Relaxed structures: P63/mmc Ho(0001) on Pmmn RuB2(100)

7 cells of Ho(0001) on 4 of RuB2(100), with [1-540] along [010]; the film is strained by −2.0% and −2.3% in the plane and +1.8% along its normal. The learned potential PET-MAD placed the film on the substrate, for up to three pairs of terminations. DFT then relaxed up to 6 Å on each side of the interface, with the rest of the substrate held and the rest of the film rigid, and the same atoms of each slab alone.

The interface (B64Ho35Ru32), relaxed in r2SCAN+rVV10:
131
Lattice="0 9.2898 0 -8.0754 -4.6449 0 0 0 38.4" pbc="T T F"
B -6.589 -0.839 7.378
B -2.551 -0.839 7.378
Ru -4.619 0.003 7.441
Ru -0.581 0.003 7.441
B -2.553 0.85 7.375
B -6.591 0.85 7.375
B -6.589 3.806 7.378
B -2.551 3.806 7.378
Ru -4.619 4.648 7.441
Ru -0.581 4.648 7.441
B -6.591 5.495 7.375
B -2.553 5.495 7.375
Ru -7.42 -2.319 8.63
Ru -7.42 2.326 8.63
Ru -3.382 2.326 8.63
Ru -3.382 6.971 8.63
B -5.455 -1.421 8.666
B -5.457 1.426 8.669
B -1.419 1.426 8.669
B -5.455 3.224 8.666
B -1.418 3.224 8.666
B -5.457 6.071 8.669
B -1.419 6.071 8.669
B -1.418 7.868 8.666
B -6.582 -3.736 10.121
B -6.581 -0.907 10.122
B -2.543 -0.907 10.122
B -6.582 0.909 10.121
B -2.544 0.909 10.121
B -6.581 3.738 10.122
B -2.543 3.738 10.122
B -2.544 5.554 10.121
Ru -4.627 0.003 10.186
Ru -0.589 0.003 10.186
Ru -4.627 4.648 10.186
Ru -0.589 4.648 10.186
Ru -7.458 -2.321 11.55
Ru -7.458 2.324 11.55
Ru -3.42 2.324 11.55
Ru -3.42 6.969 11.55
B -5.495 -1.407 11.56
B -5.497 1.41 11.562
B -1.46 1.41 11.562
B -5.495 3.237 11.56
B -1.458 3.237 11.56
B -5.497 6.055 11.562
B -1.46 6.054 11.562
B -1.458 7.882 11.56
B -6.604 -3.728 12.999
B -6.607 -0.912 12.992
B -2.566 -0.921 13.007
Ru -4.644 0 13.001
Ru -0.604 -0.003 13.019
B -6.608 0.92 13
B -2.568 0.91 12.991
B -6.604 3.728 13.005
B -2.569 3.738 12.987
Ru -4.645 4.646 13.018
Ru -0.607 4.65 13.009
B -2.567 5.569 13.005
Ru -7.473 -2.321 14.38
B -5.514 -1.41 14.435
B -5.512 1.411 14.444
B -1.479 1.403 14.439
Ru -7.473 2.325 14.39
Ru -3.443 2.322 14.357
B -1.483 3.236 14.427
Ru -3.44 6.969 14.408
B -5.517 3.241 14.466
B -5.521 6.045 14.457
B -1.477 6.055 14.459
B -1.474 7.881 14.465
B -6.614 -3.737 15.918
B -6.616 -0.908 15.882
B -2.568 -0.939 15.944
Ru -4.65 -0.013 15.854
Ru -0.63 0.003 15.913
B -6.616 0.915 15.897
B -2.594 0.893 15.869
B -2.604 3.753 15.852
Ru -0.628 4.638 15.873
Ru -4.666 4.655 15.904
B -2.58 5.584 15.931
B -6.614 3.706 15.953
Ru -7.55 -2.303 17.147
Ru -3.512 2.323 17.122
B -1.508 1.493 17.247
Ru -7.566 2.27 17.214
Ru -3.535 6.967 17.24
B -1.57 3.238 17.283
B -5.572 -1.331 17.359
B -5.59 1.328 17.358
B -5.594 3.246 17.444
B -5.568 6.061 17.403
B -1.532 7.906 17.445
B -1.566 5.967 17.451
Ho -3.431 0.158 18.773
Ho -3.61 4.521 18.839
Ho -7.624 4.71 18.777
Ho -7.846 -0.172 18.866
Ho -5.401 -2.168 19.786
Ho -5.858 2.19 19.78
Ho -1.605 6.975 19.79
Ho -0.662 1.451 22.022
Ho -1.973 4.785 22.338
Ho -3.2 -1.157 22.442
Ho -6.634 -0.409 22.386
Ho -5.38 5.187 22.366
Ho -4.085 2.083 22.498
Ho -7.755 2.852 22.504
Ho -5.012 -1.868 25.147
Ho -2.704 0.786 25.147
Ho -6.165 1.449 25.147
Ho -0.397 3.44 25.147
Ho -3.858 4.104 25.147
Ho -7.319 4.767 25.147
Ho -1.551 6.758 25.147
Ho -3.09 -1.207 28.072
Ho -6.551 -0.544 28.072
Ho -0.783 1.447 28.072
Ho -4.244 2.11 28.072
Ho -7.705 2.774 28.072
Ho -1.937 4.765 28.072
Ho -5.397 5.428 28.072
Ho -5.011 -1.878 30.878
Ho -2.704 0.777 30.878
Ho -6.164 1.44 30.878
Ho -0.396 3.431 30.878
Ho -3.857 4.095 30.878
Ho -7.318 4.758 30.878
Ho -1.55 6.749 30.878

The strained slab of P63/mmc Ho(0001) alone (Ho35), relaxed in r2SCAN+rVV10:
35
Lattice="0 9.2898 0 -8.0754 -4.6449 0 0 0 25.6" pbc="T T F"
Ho -5.084 -1.889 7.218
Ho -2.777 0.765 7.215
Ho -6.238 1.429 7.22
Ho -0.47 3.419 7.22
Ho -3.931 4.083 7.216
Ho -7.392 4.746 7.218
Ho -1.624 6.737 7.217
Ho -3.162 -1.224 9.978
Ho -6.623 -0.561 9.979
Ho -0.855 1.43 9.979
Ho -4.316 2.094 9.978
Ho -7.777 2.757 9.979
Ho -2.009 4.748 9.978
Ho -5.47 5.411 9.978
Ho -5.077 -1.902 12.806
Ho -2.77 0.752 12.806
Ho -6.231 1.415 12.806
Ho -0.462 3.406 12.806
Ho -3.923 4.07 12.806
Ho -7.384 4.733 12.806
Ho -1.616 6.724 12.806
Ho -3.155 -1.241 15.731
Ho -6.616 -0.578 15.731
Ho -0.848 1.413 15.731
Ho -4.309 2.076 15.731
Ho -7.77 2.74 15.731
Ho -2.002 4.731 15.731
Ho -5.463 5.394 15.731
Ho -5.076 -1.912 18.537
Ho -2.769 0.743 18.537
Ho -6.229 1.406 18.537
Ho -0.461 3.397 18.537
Ho -3.922 4.061 18.537
Ho -7.383 4.724 18.537
Ho -1.615 6.715 18.537
